Relaxed structures: P63/m Ba4Ta2O9(10-12) on I4/mcm RbN3(101)

1 cell of Ba4Ta2O9(10-12) on 4 of RbN3(101), with [1-210] along [010]; the film is strained by +3.1% and −0.9% in the plane and −1.0% along its normal. The learned potential PET-MAD placed the film on the substrate, for up to three pairs of terminations. DFT then relaxed up to 6 Å on each side of the interface, with the rest of the substrate held and the rest of the film rigid, and the same atoms of each slab alone.

The interface (40 Ba, 96 N, 90 O, 32 Rb and 20 Ta atoms), relaxed in r2SCAN+rVV10:
278
Lattice="3.4005 5.2499 0 -16.2102 10.4998 0 0 0 56" pbc="T T F"
N -3.199 2.929 6.775
N -11.304 8.179 6.775
N -0.786 7.941 7.346
N -8.892 13.191 7.346
N -1.792 7.692 7.925
N -9.897 12.941 7.925
Rb -1.526 4.804 8.215
Rb -9.631 10.054 8.215
Rb -3.767 9.748 8.335
Rb -11.872 14.998 8.335
N 1.508 5.396 9.005
N -4.399 5.532 9.041
N -6.597 10.646 9.005
N -12.504 10.781 9.041
N 1.501 6.443 9.54
N -6.604 11.693 9.54
N -4.386 6.544 9.629
N -12.491 11.794 9.629
N -1.9 2.239 10.082
N -10.005 7.489 10.082
N -4.384 7.564 10.223
N -12.489 12.814 10.223
Rb -4.815 3.124 10.796
Rb -12.92 8.374 10.796
Rb 0.874 3.181 10.878
Rb -7.231 8.431 10.878
N -6.878 5.437 11.255
N -1.071 5.417 11.307
N -14.983 10.687 11.255
N -9.176 10.667 11.307
N -7.741 5.02 11.935
N -15.846 10.27 11.935
N -1.957 5.003 11.958
N -10.062 10.252 11.958
N -2.843 4.587 12.61
N 2.902 4.604 12.617
N -10.948 9.837 12.61
N -5.203 9.854 12.617
Rb -2.48 1.607 13.198
Rb -10.585 6.856 13.198
Rb -4.832 6.856 13.198
Rb -12.938 12.106 13.198
N 0.396 2.473 13.752
N -7.709 7.723 13.752
N -1.956 7.723 13.752
N -10.061 12.973 13.752
N -5.357 3.47 14.389
N 0.396 3.47 14.389
N -13.462 8.72 14.389
N -7.709 8.72 14.389
N -5.357 4.466 15.026
N 0.396 4.466 15.026
N -13.462 9.716 15.026
N -7.709 9.716 15.026
Rb -0.128 0.083 15.581
Rb -8.233 5.333 15.581
Rb -2.48 5.333 15.581
Rb -10.585 10.583 15.581
N -2.095 2.353 16.135
N -10.2 7.603 16.135
N -4.447 7.603 16.135
N -12.552 12.853 16.135
N -3.004 1.946 16.772
N -11.109 7.196 16.772
N -5.357 7.196 16.772
N -13.462 12.446 16.772
N -6.266 6.788 17.409
N -0.513 6.788 17.409
N -14.371 12.038 17.409
N -8.618 12.038 17.409
Rb -5.881 3.809 17.963
Rb -0.128 3.809 17.963
Rb -13.986 9.059 17.963
Rb -8.233 9.059 17.963
N -3.004 4.676 18.517
N 2.749 4.676 18.517
N -11.109 9.926 18.517
N -5.357 9.926 18.517
N -0.652 0.422 19.155
N -8.757 5.672 19.155
N -3.004 5.672 19.155
N -11.109 10.922 19.155
N -0.652 1.419 19.792
N -8.757 6.669 19.792
N -3.004 6.669 19.792
N -11.109 11.919 19.792
Rb -3.528 2.285 20.346
Rb -11.634 7.535 20.346
Rb -5.881 7.535 20.346
Rb -13.986 12.785 20.346
N 0.261 4.493 20.877
N -5.491 4.557 20.874
N -13.61 9.869 20.987
N -7.812 9.856 20.96
N -0.649 4.049 21.477
N -6.415 4.165 21.491
N -8.728 9.461 21.587
N -11.118 14.628 21.554
N -1.558 3.606 22.074
N -3.935 9.025 22.111
N -12.028 14.141 22.117
N -9.643 9.069 22.217
Rb 2.284 5.728 22.71
Rb -3.518 6 22.694
Rb -9.371 6.115 22.943
Rb -11.621 11.288 22.85
N -0.55 6.537 23.25
N -6.46 6.825 23.164
N -8.876 12.526 23.396
N -0.773 7.622 23.651
N -6.285 7.804 23.797
N 1.232 2.045 23.93
N -4.37 3.459 24.054
N -12.105 8.193 24.126
N -6.113 8.777 24.43
N 1.502 2.958 24.618
N -11.93 9.104 24.843
Rb -1.628 3.3 24.95
Rb -6.732 4.613 25.081
Rb -8.847 10.056 25.115
N 1.748 3.884 25.314
N -3.659 6.837 25.736
N -2.636 6.335 26.032
N -1.623 5.831 26.356
O -6.579 10.997 26.491
O -8.334 8.248 26.982
Rb -15.32 10.965 27.059
Ba -5.785 8.269 27.309
O -1.195 2.372 27.405
N -11.307 11.725 27.423
N -10.136 11.817 27.377
O -7.161 5.741 27.491
N -12.48 11.633 27.495
Ba 0.482 4.423 27.843
Ta -8.994 6.638 27.759
O -10.266 7.543 28.898
Ba -12.368 8.782 29.022
Ba -8.423 9.946 28.995
O 2.477 5.373 29.111
Ba -2.628 6.311 29.137
O -3.621 8.604 29.059
O -5.756 10.316 29.096
Ta -1.598 2.087 29.221
O 0.022 6.672 29.264
Ta -6.913 5.225 29.447
O 0.533 2.302 29.645
O -7.44 7.27 29.552
O -1.816 3.907 29.78
O -5.086 5.543 29.831
O -14.333 10.294 29.826
Ba -12.797 12.423 30.237
O -10.791 10.303 30.523
Ta -15.853 10.979 30.745
Ba -5.503 8.091 31.139
O -7.543 5.038 31.235
O -9.475 12.709 31.197
O -1.417 1.541 31.307
Ba -9.509 6.984 31.401
Ba 0.191 4.637 31.48
O -13.165 14.63 31.486
O -8.042 10.178 31.591
Ba -3.807 3.457 31.661
O -2.174 6.623 31.678
Ta -9.857 11.035 32.037
O -14.923 11.724 32.23
O -11.429 11.5 33.02
O -7.341 7.903 33.088
Ba -12.658 9.153 33.272
O -9.847 9.259 33.258
O -4.239 5.472 33.419
O -1.675 4.351 33.453
Ta -2.535 6.313 33.52
Ba -6.854 5.364 33.589
Ba -13.26 13.233 33.588
Ta -7.772 9.654 33.659
O -8.632 11.621 33.73
O -6.069 10.49 33.756
Ba -1.06 1.568 33.901
O -0.461 6.713 33.92
O -2.975 8.066 34.081
O 1.117 4.464 34.157
O -11.279 14.258 34.976
Ta -0.444 4.923 35.115
Ba -9.93 7.351 35.338
O -8.18 9.35 35.478
O -2.341 5.803 35.597
O -13.409 11.581 35.627
Ba -3.979 3.523 35.79
Ba -10.392 11.344 35.766
O -0.969 3.295 35.935
O -12.026 9.079 35.962
O -6.182 5.514 36.078
Ba -4.443 7.523 36.214
Ta -13.922 9.945 36.444
O 0.313 5.861 36.58
O -15.486 10.402 37.4
O -7.997 12.055 37.468
O -10.504 13.411 37.639
Ba -13.314 13.304 37.652
O -2.332 8.503 37.833
O -4.895 9.623 37.799
Ta -6.592 5.214 37.901
Ba -1.107 1.635 37.968
Ta -11.83 8.556 38.039
Ba -7.511 9.515 37.969
O -10.126 9.391 38.136
O -12.689 10.523 38.11
O -4.518 5.615 38.3
Ba -1.717 5.719 38.282
O -2.94 3.365 38.538
O -7.032 6.968 38.461
O 0.874 2.66 39.357
Ta -4.502 3.825 39.495
Ba -10.587 11.502 39.718
O -12.237 8.252 39.859
O -6.398 4.705 39.977
O 2.144 5.232 40.007
Ba -14.449 10.246 40.146
Ba -4.636 7.675 40.17
O -1.626 7.447 40.315
O -12.683 13.231 40.342
O -6.838 9.666 40.459
Ba -8.5 6.425 40.595
Ta 1.632 3.596 40.824
O -3.744 4.763 40.96
O 0.067 4.053 41.78
O -12.055 10.956 41.849
Ba -1.161 1.706 42.033
O -14.561 12.312 42.019
O -6.389 7.405 42.214
O -8.953 8.525 42.18
Ba -1.764 5.787 42.348
Ba -11.568 8.417 42.35
Ta -7.249 9.366 42.281
Ta -12.486 12.708 42.419
O -10.783 13.543 42.517
O -13.346 14.674 42.491
Ba -5.774 4.621 42.662
O -5.175 9.767 42.68
O -7.689 11.119 42.842
O -3.597 7.517 42.918
O -0.163 7.117 43.815
Ta -5.18 7.988 43.894
Ba -14.474 10.293 44.247
O -6.96 8.829 44.345
O -12.787 12.423 44.282
Ba 1.017 3.952 44.464
O -2.135 4.378 44.458
Ba -9.055 6.921 44.519
O -0.852 1.865 44.641
O -5.513 6.282 44.721
O -11.138 9.024 44.693
Ba -9.623 11.105 44.895
Ta -2.641 2.734 45.266
O -4.229 8.617 45.46
Ba -2.345 6.547 45.662
O -12.989 15.256 45.9
O -4.285 3.299 46.128
O -10.021 13.69 46.243
O 0.677 6.049 46.3
O -7.63 11.984 46.366
Ta -11.579 8.762 46.541
Ba -6.15 4.97 46.714
O -9.308 8.829 46.666
Ta -0.6 1.171 46.759
O 1.094 2.093 46.883
O -1.471 3.06 46.913
O -8.29 6.163 46.887
Ba -12.476 12.926 46.866
Ba -6.765 8.984 47.016
O -11.404 10.629 46.988
Ta -9.585 7.066 48.042
Ba 0.391 4.334 48.14
O 2.498 5.705 48.432
O -11.153 8.283 48.46
O -6.86 10.772 48.849
Ba -9.427 10.364 48.87
O -8.378 7.998 49.097

The strained slab of P63/m Ba4Ta2O9(10-12) alone (40 Ba, 90 O and 20 Ta atoms), relaxed in r2SCAN+rVV10:
150
Lattice="3.4005 5.2499 0 -16.2102 10.4998 0 0 0 35.84" pbc="T T F"
O -6.682 10.918 6.806
O -8.182 8.123 6.98
Ba -5.601 8.532 7.024
O -7.288 5.396 7.375
O -1.42 3.122 7.572
Ba 0.876 4.218 7.738
Ta -8.85 6.601 7.831
O -3.574 8.309 8.841
O 2.707 5.557 8.856
Ba -2.502 5.952 8.907
Ba -8.264 9.876 8.89
O 0.144 6.418 9.024
O -10.101 7.559 8.994
Ba -12.281 8.724 9.116
Ta -1.595 2.18 9.171
O -5.679 10.119 9.236
Ta -6.815 4.934 9.285
O -4.977 5.3 9.518
O -7.369 6.96 9.478
O 0.462 2.548 9.564
O -14.15 10.447 9.562
O -2.093 3.739 10.149
Ba -12.645 12.367 10.22
O -10.786 10.348 10.381
Ta -15.76 10.983 10.524
Ba -5.296 7.803 10.967
O -9.544 12.713 11.136
O -1.296 1.337 11.215
O -3.745 9.877 11.151
Ba -9.381 6.808 11.345
O -12.818 14.598 11.339
Ba 0.123 4.612 11.415
O -8.078 10.181 11.508
Ba -4.134 3.495 11.585
O -2.295 6.568 11.558
O -14.722 11.829 11.909
Ta -9.869 11.004 11.964
O -11.462 11.479 12.923
O -7.373 7.882 12.992
Ba -12.69 9.132 13.176
O -9.88 9.238 13.162
O -4.271 5.451 13.323
O -1.708 4.33 13.357
Ta -2.567 6.292 13.424
Ba -6.887 5.343 13.493
Ba -13.293 13.212 13.492
Ta -7.805 9.633 13.563
O -8.664 11.6 13.634
O -6.101 10.469 13.66
Ba -1.093 1.547 13.805
O -0.493 6.692 13.823
O -3.008 8.045 13.985
O 1.085 4.443 14.061
O -11.312 14.237 14.88
Ta -0.477 4.902 15.018
Ba -9.963 7.33 15.241
O -8.212 9.329 15.382
O -2.373 5.782 15.501
O -13.442 11.559 15.531
Ba -4.011 3.502 15.693
Ba -10.425 11.323 15.669
O -1.002 3.274 15.838
O -12.058 9.058 15.865
O -6.214 5.493 15.982
Ba -4.475 7.502 16.118
Ta -13.954 9.924 16.347
O 0.28 5.84 16.484
O -15.519 10.38 17.304
O -8.03 12.034 17.372
O -10.536 13.39 17.543
Ba -13.347 13.283 17.556
O -2.364 8.482 17.737
O -4.928 9.602 17.703
Ta -6.625 5.193 17.804
Ba -1.14 1.614 17.872
Ta -11.862 8.535 17.943
Ba -7.543 9.494 17.873
O -10.159 9.37 18.04
O -12.722 10.502 18.014
O -4.55 5.594 18.204
Ba -1.749 5.698 18.185
O -2.973 3.344 18.441
O -7.065 6.947 18.365
O 0.841 2.639 19.261
Ta -4.534 3.804 19.399
Ba -10.62 11.481 19.622
O -12.27 8.23 19.762
O -6.43 4.684 19.881
O 2.112 5.211 19.911
Ba -14.482 10.225 20.049
Ba -4.668 7.654 20.074
O -1.659 7.425 20.219
O -12.715 13.21 20.246
O -6.871 9.645 20.363
Ba -8.533 6.404 20.498
Ta 1.599 3.575 20.728
O -3.777 4.742 20.864
O 0.035 4.032 21.684
O -12.087 10.935 21.752
Ba -1.194 1.685 21.936
O -14.593 12.291 21.923
O -6.422 7.384 22.117
O -8.985 8.504 22.083
Ta -7.281 9.345 22.185
Ba -1.796 5.766 22.252
Ba -11.6 8.396 22.254
Ta -12.519 12.687 22.323
O -10.815 13.522 22.42
O -13.378 14.653 22.394
Ba -5.807 4.6 22.566
O -5.207 9.746 22.584
O -7.721 11.098 22.745
O -3.629 7.496 22.822
O -0.196 7.096 23.718
Ta -5.212 7.967 23.798
O -6.992 8.807 24.249
Ba -14.506 10.272 24.151
O -12.819 12.402 24.186
Ba 0.984 3.931 24.368
O -2.167 4.357 24.362
Ba -9.087 6.9 24.423
O -0.884 1.844 24.545
O -5.545 6.26 24.624
O -11.17 9.003 24.597
Ba -9.656 11.084 24.799
Ta -2.673 2.713 25.17
O -4.261 8.596 25.364
Ba -2.378 6.526 25.566
O -13.022 15.235 25.804
O -4.317 3.277 26.032
O -10.053 13.669 26.147
O 0.645 6.027 26.204
O -7.662 11.963 26.27
Ta -11.611 8.741 26.445
Ba -6.182 4.949 26.617
O -9.34 8.807 26.57
Ta -0.632 1.15 26.663
O 1.061 2.072 26.786
O -1.504 3.039 26.817
O -8.322 6.141 26.79
Ba -12.508 12.905 26.77
Ba -6.798 8.963 26.92
O -11.436 10.608 26.892
Ta -9.618 7.045 27.946
Ba 0.359 4.313 28.044
O 2.465 5.684 28.336
O -11.185 8.262 28.363
Ba -9.46 10.343 28.774
O -6.893 10.751 28.752
O -8.41 7.977 29.001

The interface (40 Ba, 96 N, 90 O, 32 Rb and 20 Ta atoms), relaxed in r2SCAN+rVV10:
278
Lattice="3.4005 5.2499 0 -16.2102 10.4998 0 0 0 56" pbc="T T F"
Rb -1.238 1.182 7.049
Rb -9.343 6.432 7.049
N 2.164 3.607 7.401
N -5.941 8.857 7.401
N -3.223 3.016 7.732
N -11.328 8.266 7.732
N 1.46 2.994 8.106
N -6.645 8.243 8.106
N -4.164 2.733 8.376
N -12.269 7.983 8.376
N 0.737 2.375 8.805
N -7.368 7.625 8.805
N -1.706 7.695 9.016
N -9.811 12.944 9.016
Rb -1.554 4.756 9.475
Rb -3.715 9.84 9.489
Rb -9.659 10.006 9.475
Rb -11.82 15.089 9.489
N 1.428 5.586 9.874
N -6.677 10.836 9.874
N -4.315 5.482 10.232
N -12.42 10.732 10.232
N -1.959 1.299 10.553
N -10.064 6.549 10.553
N -4.318 6.522 10.77
N -12.423 11.772 10.77
N -1.947 2.257 11.232
N -10.052 7.507 11.232
N -4.326 7.566 11.318
N -12.431 12.816 11.318
Rb 0.926 3.149 11.828
Rb -7.179 8.399 11.828
Rb -1.435 8.364 11.938
Rb -9.54 13.614 11.938
N -6.813 5.402 12.449
N -14.918 10.652 12.449
N -1.054 5.392 12.451
N -9.159 10.642 12.451
N -7.709 4.993 13.09
N -1.956 4.993 13.09
N -15.814 10.243 13.09
N -10.061 10.243 13.09
N -2.866 4.586 13.727
N 2.887 4.586 13.727
N -10.971 9.836 13.727
N -5.218 9.836 13.727
Rb -2.48 1.607 14.281
Rb -10.585 6.856 14.281
Rb -4.832 6.856 14.281
Rb -12.938 12.106 14.281
N 0.396 2.473 14.835
N -7.709 7.723 14.835
N -1.956 7.723 14.835
N -10.061 12.973 14.835
N -5.357 3.47 15.472
N 0.396 3.47 15.472
N -13.462 8.72 15.472
N -7.709 8.72 15.472
N -5.357 4.466 16.11
N 0.396 4.466 16.11
N -13.462 9.716 16.11
N -7.709 9.716 16.11
Rb -0.128 0.083 16.664
Rb -8.233 5.333 16.664
Rb -2.48 5.333 16.664
Rb -10.585 10.583 16.664
N -2.095 2.353 17.218
N -10.2 7.603 17.218
N -4.447 7.603 17.218
N -12.552 12.853 17.218
N -3.004 1.946 17.855
N -11.109 7.196 17.855
N -5.357 7.196 17.855
N -13.462 12.446 17.855
N -6.266 6.788 18.493
N -0.513 6.788 18.493
N -14.371 12.038 18.493
N -8.618 12.038 18.493
Rb -5.881 3.809 19.047
Rb -0.128 3.809 19.047
Rb -13.986 9.059 19.047
Rb -8.233 9.059 19.047
N -3.004 4.676 19.601
N 2.749 4.676 19.601
N -11.109 9.926 19.601
N -5.357 9.926 19.601
N -0.652 0.422 20.238
N -8.757 5.672 20.238
N -3.004 5.672 20.238
N -11.109 10.922 20.238
N -0.62 1.431 20.839
N -8.778 6.653 20.89
N -3.006 6.663 20.866
N -11.114 11.903 20.892
Rb -13.93 12.841 21.329
Rb -3.504 2.372 21.418
Rb -5.922 7.525 21.458
Rb -8.216 12.728 21.532
N -5.467 4.622 21.98
N 0.47 4.65 22.013
N -8.108 9.779 22.117
N -13.83 9.894 22.176
N -6.418 4.173 22.516
N -0.403 4.126 22.612
N -8.992 9.379 22.783
N -3.965 8.98 23.047
N -1.266 3.594 23.207
N -13.902 9.484 23.28
N -9.879 8.98 23.451
Rb -0.299 0.617 23.563
Rb -5.817 10.929 23.978
N -1.005 7.135 24.114
Rb -11.645 11.398 24.067
Rb -3.888 6.126 24.238
N -13.961 13.241 24.331
N -6.824 7.518 24.379
N -13.975 9.108 24.393
N -0.044 6.7 24.616
N -8.689 11.817 24.567
N 0.891 6.288 25.226
N -13.623 13.919 25.235
N -7.08 8.204 25.289
N -8.4 12.196 25.629
Rb -0.342 3.558 25.981
N -13.309 14.631 26.112
N -7.343 8.912 26.204
O -4.96 4.788 26.65
N -8.131 12.568 26.726
O -3.632 7.505 26.86
Rb -10.117 9.982 26.897
O -12.302 11.852 27.013
O -2.173 5.129 27.206
Ba -0.826 7.523 27.192
Ba -10.727 14.03 27.31
Ta -3.962 5.908 27.747
O -1.382 2.765 28.358
Ba 2.444 5.522 28.723
O -14.548 10.933 28.749
Ba -3.3 9.296 28.754
Ta -12.819 11.715 28.815
O -5.449 6.433 28.887
Ba -7.245 8.17 28.95
O -12.017 9.74 28.909
O -3.809 4.111 29.136
Ta -1.744 4.441 29.131
O -0.067 5.387 29.155
O -10.696 12.133 29.275
O -13.171 13.519 29.321
O -2.601 6.496 29.396
O -9.173 9.819 29.633
Ba -8.067 12.23 29.561
O -5.56 9.492 30.232
Ta -10.801 10.369 30.5
O -1.696 3.847 30.941
Ba -0.415 7.37 30.928
O -12.671 11.274 30.929
O -7.773 6.717 31.004
Ba -11.06 14.323 31.167
Ba -4.534 6.314 31.276
O -0.501 0.522 31.395
Ba 1.169 2.662 31.403
O -6.34 4.166 31.368
O -11.28 8.752 31.36
Ta -4.784 10.288 31.793
O -10.073 11.374 31.934
O -2.268 7.115 32.826
O -6.357 10.712 32.758
Ba -7.585 8.365 33.011
O -4.774 8.471 32.997
O 0.834 4.684 33.158
O -12.813 14.063 33.191
Ba -1.781 4.575 33.328
Ta 2.538 5.524 33.259
Ba -8.188 12.445 33.326
Ta -2.7 8.866 33.397
O -4.397 4.452 33.495
O -6.96 5.583 33.469
Ba -12.198 11.279 33.64
O -14.999 11.175 33.658
O -1.303 2.028 33.82
O -13.421 8.925 33.896
O -9.607 8.22 34.715
Ta -11.582 14.635 34.853
Ba -4.858 6.562 35.076
O -3.107 8.562 35.217
O 2.732 5.015 35.336
O -8.337 10.792 35.366
Ba 1.094 2.735 35.528
Ba -5.319 10.556 35.504
O -6.953 8.291 35.7
O -12.107 13.007 35.673
O -1.109 4.726 35.817
Ba 0.63 6.735 35.953
Ta -8.849 9.157 36.182
O -14.225 10.323 36.319
O -10.414 9.614 37.138
O -6.325 6.016 37.207
O -8.832 7.373 37.377
Ba -8.242 12.516 37.391
O -3.223 3.585 37.538
O -0.66 2.465 37.572
Ta -1.519 4.426 37.639
Ba -2.438 8.727 37.708
Ba -12.245 11.347 37.707
Ta -6.757 7.768 37.778
O -7.616 9.735 37.849
O -5.054 8.603 37.875
O 0.555 4.827 38.038
Ba -12.854 15.431 38.02
O -1.96 6.179 38.2
O -14.078 13.077 38.276
O -10.264 12.372 39.095
Ta 0.571 3.037 39.233
Ba -5.514 10.714 39.456
O -7.165 7.463 39.597
O -1.325 3.917 39.716
O -12.394 9.694 39.746
Ba 0.437 6.887 39.908
Ba -9.377 9.458 39.884
O 0.046 1.408 40.053
O -11.01 7.193 40.081
O -5.166 3.627 40.197
Ba -3.427 5.636 40.333
Ta -9.506 13.308 40.562
O 1.328 3.975 40.699
O -11.07 13.765 41.519
O -6.982 10.168 41.587
Ba -12.299 11.418 41.771
O -9.488 11.524 41.757
O -3.88 7.737 41.918
O -1.317 6.617 41.952
Ta -2.176 8.578 42.019
Ba -6.495 7.629 42.088
Ba -12.902 15.499 42.087
O -11.674 8.636 42.229
Ta -7.414 11.919 42.158
O -9.111 7.505 42.255
O -3.502 3.729 42.419
Ba -0.701 3.833 42.4
O -6.017 5.081 42.58
O -1.925 1.479 42.656
Ta -0.107 7.2 43.633
O -14.701 11.579 43.553
Ba -9.401 9.505 43.985
O -7.714 11.635 44.02
O -1.887 8.04 44.083
Ba -10.121 13.664 44.203
O -13.272 14.09 44.197
Ba -3.982 6.133 44.258
O -6.065 8.236 44.432
O -11.989 11.577 44.379
O -0.44 5.493 44.459
Ba -4.551 10.316 44.633
Ta -13.778 12.445 45.004
O -2.557 2.579 45.199
Ba -0.673 0.509 45.401
O -11.317 9.218 45.639
O 0.788 2.51 45.867
O -8.349 7.652 45.981
O -13.861 10.51 46.038
O -5.958 5.946 46.105
Ta -6.506 7.974 46.279
O -4.235 8.04 46.405
Ba -1.077 4.181 46.452
Ta -11.737 10.882 46.497
O -3.217 5.374 46.625
O -10.044 11.805 46.621
Ba -7.403 12.138 46.604
O -6.331 9.841 46.726
O -12.609 12.772 46.652
Ba -1.692 8.196 46.755
Ta -4.512 6.278 47.78
Ba -10.746 14.046 47.879
O -6.08 7.495 48.198
O -12.041 10.167 48.171
O -5.188 4.734 48.587
Ba -4.354 9.576 48.609
O -3.305 7.21 48.835
